Relaxed structures from a DFT study of B on In's site at the P core of the Lomer edge dislocation in InP (F-43m)

They can include metastable forms and reference structures, such as a clean host or a free molecule. Learned potentials proposed many of the starting structures, and made any amorphous part.

Carriers that the clean core traps (280 In and 280 P atoms, charge -2), relaxed in r2SCAN:
560
Lattice="20.6708 -20.9767 -2.0937 20.6722 20.9767 2.0832 0 0 16.707" pbc="T T T"
In 20.705 -18.76 -0.006
P 22.863 -17.258 -0.007
P 18.739 -17.195 -0.005
In 21.269 -12.768 -0.006
In 25.399 -12.807 -0.008
In 17.208 -12.646 -0.006
In 13.131 -12.449 -0.004
P 27.554 -11.358 -0.008
P 23.352 -11.259 -0.006
P 19.283 -11.201 -0.006
P 11.022 -11.095 -0.003
P 15.231 -11.097 -0.004
In 8.949 -6.916 -0.002
In 13.094 -6.916 -0.004
In 17.191 -6.831 -0.005
In 21.207 -6.739 -0.006
In 25.367 -6.734 -0.007
In 29.593 -6.663 -0.008
In 33.794 -6.663 -0.008
P 11.022 -5.537 -0.003
P 6.931 -5.434 -0.001
P 15.112 -5.434 -0.004
P 19.128 -5.227 -0.005
P 23.241 -5.224 -0.007
P 27.422 -5.177 -0.006
P 35.965 -5.177 -0.01
P 31.693 -5.077 -0.008
In 9.652 -1.225 -0.003
In 12.391 -1.226 -0.003
In 1.568 -0.762 0
In 5.724 -0.845 -0.002
In 16.319 -0.845 -0.004
In 20.476 -0.763 -0.005
In 24.689 -0.732 -0.005
In 28.952 -0.652 -0.008
In 34.435 -0.652 -0.008
In 38.699 -0.731 -0.011
P 20.233 -20.204 2.082
In 23.126 -15.784 2.081
In 19.012 -15.734 2.083
P 25.281 -14.315 2.081
P 21.118 -14.241 2.083
P 17.117 -14.079 2.082
In 19.299 -9.753 2.082
In 23.371 -9.756 2.082
In 27.552 -9.806 2.08
In 11.022 -9.691 2.086
In 15.219 -9.693 2.084
P 8.921 -8.323 2.086
P 13.122 -8.323 2.085
P 17.273 -8.253 2.084
P 25.457 -8.256 2.081
P 21.316 -8.219 2.082
P 29.619 -8.221 2.08
In 11.022 -4.128 2.086
In 7.062 -4.015 2.087
In 14.982 -4.015 2.084
In 18.9 -3.763 2.083
In 23.019 -3.736 2.082
In 27.272 -3.659 2.082
In 36.115 -3.659 2.079
In 31.694 -3.518 2.08
P 9.072 -2.578 2.086
P 12.972 -2.578 2.085
P 5.254 -2.279 2.087
P 16.79 -2.279 2.084
P 20.881 -2.217 2.083
P 25.046 -2.204 2.083
P 38.34 -2.204 2.077
P 29.363 -2.109 2.081
P 34.023 -2.11 2.081
In 8.507 2.007 2.086
In 13.538 2.007 2.085
In 4.215 2.183 2.088
In 17.83 2.183 2.083
In 22.012 2.216 2.084
In 26.089 2.258 2.082
In 37.299 2.257 2.078
In 29.916 2.753 2.082
In 33.47 2.752 2.077
P 11.023 3.203 2.086
P 6.462 3.61 2.087
P 15.584 3.609 2.084
P 19.854 3.718 2.085
P 23.977 3.781 2.083
P 27.809 4.072 2.084
P 35.578 4.071 2.078
P 31.694 4.469 2.08
In 8.946 8.005 2.086
In 13.1 8.005 2.085
In 17.317 8.169 2.085
In 21.447 8.209 2.083
In 25.507 8.332 2.084
In 29.585 8.528 2.081
P 11.023 9.597 2.086
P 15.163 9.619 2.086
P 19.364 9.717 2.084
P 23.432 9.777 2.084
P 27.485 9.88 2.082
In 25.524 14.146 2.082
In 17.349 14.243 2.085
In 21.508 14.238 2.084
P 23.587 15.749 2.083
P 19.474 15.753 2.084
In 20.705 -18.76 4.17
P 22.863 -17.258 4.169
P 18.74 -17.195 4.172
In 21.269 -12.768 4.171
In 25.399 -12.807 4.169
In 17.208 -12.646 4.171
In 13.131 -12.449 4.173
P 27.554 -11.358 4.168
P 23.352 -11.259 4.17
P 19.284 -11.201 4.171
P 11.022 -11.095 4.174
P 15.231 -11.097 4.172
In 8.949 -6.916 4.175
In 13.094 -6.916 4.173
In 17.191 -6.831 4.172
In 21.207 -6.739 4.171
In 25.367 -6.734 4.17
In 29.593 -6.663 4.168
In 33.794 -6.662 4.169
P 11.022 -5.537 4.174
P 6.931 -5.434 4.176
P 15.112 -5.434 4.172
P 19.128 -5.227 4.172
P 23.241 -5.223 4.17
P 27.422 -5.177 4.17
P 35.965 -5.177 4.167
P 31.693 -5.077 4.169
In 9.652 -1.225 4.174
In 12.391 -1.226 4.174
In 1.568 -0.762 4.176
In 5.724 -0.845 4.175
In 16.319 -0.846 4.173
In 20.476 -0.763 4.171
In 24.69 -0.732 4.171
In 28.953 -0.65 4.169
In 34.435 -0.651 4.168
In 38.698 -0.731 4.166
P 7.936 0.616 4.175
P 14.108 0.616 4.173
P 3.756 0.739 4.176
P 18.288 0.738 4.172
P 22.483 0.772 4.172
P 26.69 0.844 4.17
P 36.698 0.844 4.167
P 30.576 1.375 4.171
P 32.809 1.374 4.166
In 11.023 4.8 4.174
In 6.657 5.102 4.175
In 15.389 5.102 4.173
In 19.59 5.192 4.173
In 23.705 5.243 4.171
In 27.697 5.505 4.172
In 35.69 5.504 4.166
In 31.694 5.821 4.169
P 8.922 6.437 4.174
P 13.123 6.437 4.174
P 17.435 6.66 4.174
P 21.598 6.735 4.172
P 25.598 6.899 4.172
P 29.59 7.136 4.17
P 33.798 7.136 4.168
In 11.023 11.163 4.174
In 15.164 11.171 4.174
In 19.345 11.221 4.172
In 23.416 11.224 4.172
In 27.497 11.284 4.17
P 17.259 12.72 4.173
P 25.443 12.724 4.171
P 13.097 12.756 4.174
P 21.399 12.758 4.172
In 19.696 17.241 4.172
In 23.815 17.214 4.171
P 21.835 18.76 4.171
P 20.233 -20.204 6.259
In 23.126 -15.784 6.258
In 19.012 -15.734 6.26
P 25.281 -14.315 6.257
P 21.118 -14.241 6.259
P 17.117 -14.079 6.259
In 19.299 -9.753 6.259
In 23.371 -9.756 6.259
In 27.552 -9.806 6.257
In 11.022 -9.691 6.262
In 15.219 -9.693 6.261
P 8.921 -8.323 6.263
P 13.122 -8.323 6.262
P 17.272 -8.253 6.26
P 25.457 -8.256 6.258
P 21.316 -8.219 6.259
P 29.619 -8.221 6.257
In 11.022 -4.128 6.262
In 7.062 -4.015 6.264
In 14.982 -4.015 6.261
In 18.9 -3.763 6.26
In 23.019 -3.736 6.259
In 27.272 -3.659 6.258
In 36.115 -3.659 6.255
In 31.694 -3.518 6.257
P 9.072 -2.578 6.262
P 12.972 -2.579 6.262
P 5.254 -2.279 6.264
P 16.79 -2.279 6.261
P 20.881 -2.217 6.26
P 25.046 -2.204 6.26
P 38.34 -2.204 6.254
P 29.363 -2.109 6.257
P 34.023 -2.109 6.257
In 8.507 2.007 6.263
In 13.538 2.007 6.262
In 4.215 2.183 6.264
In 17.831 2.183 6.26
In 22.012 2.216 6.26
In 26.09 2.257 6.259
In 37.3 2.257 6.255
In 29.916 2.753 6.26
In 33.47 2.751 6.256
P 11.023 3.203 6.262
P 6.462 3.61 6.263
P 15.584 3.609 6.261
P 19.854 3.718 6.262
P 23.977 3.781 6.259
P 27.809 4.072 6.259
P 35.578 4.07 6.254
P 31.694 4.469 6.257
In 8.946 8.005 6.263
In 13.1 8.005 6.262
In 17.317 8.169 6.262
In 21.447 8.209 6.26
In 25.507 8.332 6.261
In 29.585 8.528 6.258
P 11.023 9.597 6.262
P 15.163 9.619 6.262
P 19.364 9.717 6.26
P 23.432 9.777 6.26
P 27.484 9.88 6.259
In 25.524 14.146 6.259
In 17.349 14.243 6.261
In 21.508 14.239 6.26
P 23.587 15.749 6.259
P 19.475 15.754 6.261
In 20.705 -18.76 8.347
P 22.863 -17.258 8.346
P 18.739 -17.195 8.348
In 21.269 -12.768 8.348
In 25.399 -12.807 8.346
In 17.208 -12.646 8.348
In 13.131 -12.449 8.35
P 27.554 -11.358 8.345
P 23.352 -11.259 8.347
P 19.283 -11.201 8.347
P 15.231 -11.097 8.349
In 13.094 -6.916 8.35
In 17.191 -6.831 8.349
In 21.207 -6.739 8.347
In 25.367 -6.734 8.346
In 29.593 -6.663 8.345
In 33.794 -6.663 8.346
P 15.112 -5.434 8.349
P 19.128 -5.227 8.348
P 23.241 -5.224 8.347
P 27.422 -5.177 8.347
P 35.965 -5.177 8.344
P 31.693 -5.077 8.345
In 16.319 -0.845 8.35
In 20.476 -0.763 8.348
In 24.689 -0.732 8.349
In 28.952 -0.652 8.345
In 34.435 -0.652 8.345
In 38.698 -0.731 8.342
P 18.288 0.738 8.348
P 22.483 0.772 8.349
P 26.69 0.843 8.347
P 36.698 0.844 8.344
P 30.576 1.375 8.348
P 32.809 1.373 8.343
In 15.389 5.102 8.35
In 23.704 5.243 8.348
In 27.696 5.505 8.348
In 35.691 5.503 8.342
In 31.694 5.822 8.345
P 21.598 6.735 8.348
P 25.598 6.898 8.349
P 29.589 7.136 8.346
P 33.799 7.136 8.345
In 19.345 11.221 8.349
In 23.416 11.224 8.349
In 27.497 11.284 8.347
P 17.259 12.72 8.35
P 25.443 12.724 8.348
P 21.399 12.758 8.349
In 19.696 17.241 8.349
In 23.815 17.214 8.348
P 21.835 18.76 8.348
P 11.022 -11.095 8.351
In 8.949 -6.916 8.352
P 11.022 -5.537 8.351
P 6.931 -5.434 8.352
In 9.652 -1.225 8.351
In 12.391 -1.226 8.351
In 1.568 -0.762 8.353
In 5.724 -0.845 8.352
P 7.936 0.616 8.351
P 14.108 0.616 8.35
P 3.756 0.739 8.353
In 11.023 4.8 8.351
In 6.657 5.102 8.352
In 19.59 5.192 8.35
P 8.922 6.437 8.351
P 13.123 6.437 8.35
P 17.435 6.66 8.35
In 11.023 11.163 8.351
In 15.164 11.171 8.351
P 13.097 12.756 8.351
P 20.233 -20.204 10.435
In 23.126 -15.784 10.435
In 19.012 -15.734 10.437
P 25.281 -14.315 10.434
P 21.118 -14.241 10.436
P 17.117 -14.079 10.436
In 19.299 -9.753 10.436
In 23.371 -9.756 10.435
In 27.553 -9.806 10.434
In 11.022 -9.691 10.439
In 15.219 -9.693 10.438
P 8.921 -8.323 10.44
P 13.122 -8.323 10.438
P 17.272 -8.253 10.437
P 25.457 -8.256 10.435
P 21.316 -8.219 10.436
P 29.619 -8.221 10.434
In 11.022 -4.128 10.439
In 7.061 -4.015 10.441
In 14.982 -4.015 10.438
In 18.9 -3.763 10.437
In 23.019 -3.736 10.435
In 27.272 -3.659 10.435
In 36.115 -3.659 10.432
In 31.694 -3.518 10.434
P 9.072 -2.578 10.439
P 12.971 -2.578 10.439
P 5.254 -2.279 10.441
P 16.79 -2.279 10.438
P 20.881 -2.217 10.436
P 25.046 -2.204 10.437
P 38.34 -2.203 10.431
P 29.362 -2.109 10.434
P 34.023 -2.11 10.434
In 8.507 2.007 10.44
In 13.537 2.007 10.439
In 4.215 2.183 10.441
In 17.83 2.183 10.437
In 22.012 2.216 10.437
In 26.089 2.258 10.436
In 37.299 2.257 10.432
In 29.916 2.753 10.436
In 33.471 2.752 10.431
P 11.023 3.203 10.439
P 6.462 3.61 10.44
P 15.584 3.609 10.438
P 19.854 3.718 10.438
P 23.977 3.781 10.436
P 27.809 4.072 10.437
P 35.578 4.07 10.431
P 31.693 4.469 10.433
In 8.946 8.005 10.439
In 13.1 8.005 10.439
In 17.317 8.169 10.439
In 21.447 8.209 10.437
In 25.507 8.331 10.437
In 29.585 8.528 10.435
P 11.023 9.597 10.439
P 15.163 9.619 10.439
P 19.364 9.717 10.437
P 23.432 9.776 10.437
P 27.485 9.879 10.436
In 25.524 14.146 10.436
In 17.349 14.243 10.438
In 21.508 14.238 10.437
P 23.587 15.749 10.436
P 19.474 15.753 10.438
In 20.705 -18.76 12.524
P 22.863 -17.258 12.523
P 18.74 -17.195 12.525
In 21.269 -12.768 12.524
In 25.399 -12.807 12.522
In 17.208 -12.646 12.524
In 13.131 -12.449 12.526
P 27.554 -11.358 12.522
P 23.352 -11.259 12.524
P 19.283 -11.201 12.524
P 11.022 -11.095 12.527
P 15.231 -11.097 12.526
In 8.949 -6.916 12.528
In 13.094 -6.916 12.527
In 17.191 -6.831 12.526
In 21.207 -6.739 12.524
In 25.367 -6.734 12.523
In 29.593 -6.663 12.522
In 33.794 -6.663 12.522
P 11.022 -5.537 12.528
P 6.931 -5.434 12.529
P 15.112 -5.434 12.526
P 19.128 -5.227 12.525
P 23.241 -5.224 12.524
P 27.422 -5.177 12.524
P 35.964 -5.177 12.521
P 31.693 -5.078 12.522
In 9.652 -1.225 12.528
In 12.391 -1.225 12.527
In 1.568 -0.762 12.53
In 5.724 -0.845 12.529
In 16.319 -0.845 12.526
In 20.476 -0.763 12.525
In 24.689 -0.732 12.525
In 28.952 -0.651 12.522
In 34.435 -0.652 12.522
In 38.699 -0.731 12.519
P 7.936 0.616 12.528
P 14.108 0.616 12.527
P 3.756 0.739 12.53
P 18.288 0.739 12.525
P 22.483 0.772 12.526
P 26.689 0.844 12.524
P 36.698 0.844 12.521
P 30.576 1.375 12.525
P 32.809 1.373 12.519
In 11.023 4.8 12.527
In 6.657 5.103 12.528
In 15.389 5.102 12.526
In 19.59 5.192 12.527
In 23.705 5.243 12.525
In 27.697 5.505 12.525
In 35.691 5.503 12.519
In 31.694 5.821 12.522
P 8.922 6.437 12.528
P 13.123 6.437 12.527
P 17.435 6.66 12.527
P 21.598 6.735 12.525
P 25.598 6.898 12.525
P 29.59 7.136 12.523
P 33.798 7.136 12.521
In 11.023 11.163 12.527
In 15.164 11.171 12.528
In 19.345 11.22 12.526
In 23.416 11.224 12.526
In 27.497 11.284 12.524
P 17.259 12.72 12.526
P 25.443 12.724 12.524
P 13.097 12.756 12.528
P 21.399 12.758 12.526
In 19.696 17.241 12.526
In 23.815 17.214 12.524
P 21.835 18.76 12.525
P 20.233 -20.204 14.612
In 23.126 -15.784 14.611
In 19.012 -15.734 14.613
P 25.281 -14.315 14.611
P 21.118 -14.241 14.613
P 17.117 -14.079 14.613
In 19.299 -9.753 14.613
In 23.371 -9.756 14.612
In 27.553 -9.806 14.61
In 11.022 -9.691 14.616
In 15.219 -9.693 14.614
P 8.921 -8.323 14.617
P 13.122 -8.323 14.615
P 17.272 -8.253 14.614
P 25.457 -8.256 14.612
P 21.316 -8.219 14.613
P 29.619 -8.221 14.61
In 11.022 -4.128 14.616
In 7.061 -4.015 14.618
In 14.982 -4.015 14.614
In 18.9 -3.763 14.614
In 23.019 -3.736 14.612
In 27.271 -3.659 14.612
In 36.115 -3.659 14.609
In 31.694 -3.518 14.611
P 9.072 -2.578 14.616
P 12.972 -2.579 14.616
P 5.254 -2.279 14.617
P 16.79 -2.279 14.615
P 20.881 -2.217 14.613
P 25.046 -2.204 14.613
P 38.34 -2.203 14.608
P 29.362 -2.11 14.61
P 34.023 -2.109 14.61
In 8.507 2.007 14.616
In 13.538 2.007 14.615
In 4.215 2.184 14.618
In 17.83 2.183 14.614
In 22.012 2.216 14.614
In 26.09 2.257 14.613
In 37.3 2.257 14.609
In 29.916 2.753 14.613
In 33.471 2.751 14.608
P 11.023 3.203 14.616
P 6.462 3.61 14.617
P 15.584 3.609 14.615
P 19.854 3.718 14.615
P 23.977 3.781 14.613
P 27.809 4.072 14.614
P 35.578 4.07 14.608
P 31.694 4.469 14.611
In 8.946 8.005 14.616
In 13.1 8.005 14.616
In 17.317 8.169 14.616
In 21.447 8.209 14.614
In 25.507 8.331 14.614
In 29.585 8.528 14.611
P 11.023 9.597 14.616
P 15.162 9.619 14.616
P 19.364 9.717 14.614
P 23.432 9.776 14.614
P 27.484 9.88 14.612
In 25.524 14.147 14.613
In 17.349 14.243 14.615
In 21.508 14.239 14.614
P 23.587 15.749 14.613
P 19.474 15.753 14.614
P 7.936 0.616 16.705
P 14.108 0.616 16.704
P 3.756 0.739 16.706
P 18.288 0.739 16.702
P 22.483 0.772 16.702
P 26.69 0.843 16.701
P 36.698 0.844 16.697
P 30.576 1.374 16.701
P 32.809 1.373 16.696
In 11.023 4.8 16.704
In 6.657 5.102 16.705
In 15.389 5.102 16.703
In 19.59 5.192 16.703
In 23.705 5.243 16.701
In 27.696 5.505 16.702
In 35.691 5.503 16.696
In 31.694 5.822 16.699
P 8.922 6.437 16.705
P 13.123 6.437 16.704
P 17.435 6.66 16.704
P 21.598 6.735 16.702
P 25.598 6.898 16.702
P 29.589 7.136 16.7
P 33.799 7.136 16.698
In 11.023 11.163 16.704
In 15.164 11.171 16.705
In 19.345 11.22 16.703
In 23.416 11.224 16.702
In 27.497 11.284 16.701
P 17.259 12.72 16.703
P 25.443 12.724 16.701
P 13.097 12.756 16.704
P 21.399 12.758 16.702
In 19.696 17.241 16.703
In 23.815 17.214 16.701
P 21.835 18.76 16.702
